Relaxed surfaces of ZnFeMn4N6 (C2/m)

Miller indices refer to the conventional cell with roughly a = 9.4 Å, b = 4.2 Å, c = 5.9 Å, beta = 108.4°. A slab's termination, or an adsorbate's site, needn't be the most stable one. Unless it was free, the lattice is the bulk crystal's, which may come from another functional.

A (010) slab (6 Fe, 24 Mn, 36 N and 6 Zn atoms), relaxed in r2SCAN:
72
Lattice="5.8733 0 0 3.138 8.8747 0 0 0 24.816" pbc="T T F"
N 0 0 7.134
Mn 4.43 1.472 7.138
Zn 1.569 4.437 7.099
Mn 4.581 7.402 7.138
N 2.937 0 7.224
Mn 1.491 1.451 7.179
N 2.988 2.883 7.214
N 5.861 2.875 7.196
N 3.151 6 7.196
N 6.023 5.992 7.214
Mn 7.52 7.424 7.179
Fe 4.506 4.437 7.284
Zn 0 0 9.219
Mn 5.964 2.981 9.246
Mn 3.047 5.893 9.246
Fe 2.937 0 9.274
N 1.572 1.579 9.322
N 4.383 1.568 9.339
Mn 3.01 2.947 9.261
N 1.569 4.437 9.263
N 4.506 4.437 9.273
Mn 6.001 5.928 9.261
N 4.628 7.307 9.339
N 7.44 7.296 9.322
N 0 0 11.33
N 2.937 0 11.348
Fe 4.506 4.437 11.326
Mn 1.481 1.464 11.363
Mn 4.411 1.486 11.372
N 3.018 2.869 11.366
N 5.889 2.902 11.361
Zn 1.569 4.437 11.362
N 3.122 5.973 11.361
N 5.993 6.005 11.366
Mn 4.6 7.388 11.372
Mn 7.53 7.411 11.363
N 4.424 1.568 13.45
Mn 3.031 2.951 13.444
Mn 5.98 5.924 13.444
N 4.587 7.306 13.45
Zn 0 0 13.455
Fe 2.937 0 13.49
N 1.553 1.536 13.455
Mn 5.961 2.973 13.453
N 1.569 4.437 13.486
N 4.506 4.437 13.467
Mn 3.05 5.901 13.453
N 7.458 7.339 13.455
N 2.937 0 15.544
N 3.059 2.87 15.477
N 5.871 2.858 15.494
Fe 4.506 4.437 15.541
N 3.141 6.016 15.494
N 5.952 6.005 15.477
N 0 0 15.552
Mn 1.478 1.456 15.569
Mn 4.432 1.491 15.555
Zn 1.569 4.437 15.597
Mn 4.579 7.384 15.555
Mn 7.533 7.419 15.569
Fe 2.937 0 17.532
N 1.582 1.562 17.619
N 4.454 1.555 17.602
Mn 5.952 2.987 17.637
N 4.506 4.437 17.591
Mn 3.06 5.888 17.637
N 4.557 7.32 17.602
N 7.429 7.313 17.619
Zn 0 0 17.716
Mn 3.012 2.965 17.678
N 1.569 4.437 17.682
Mn 5.999 5.91 17.678
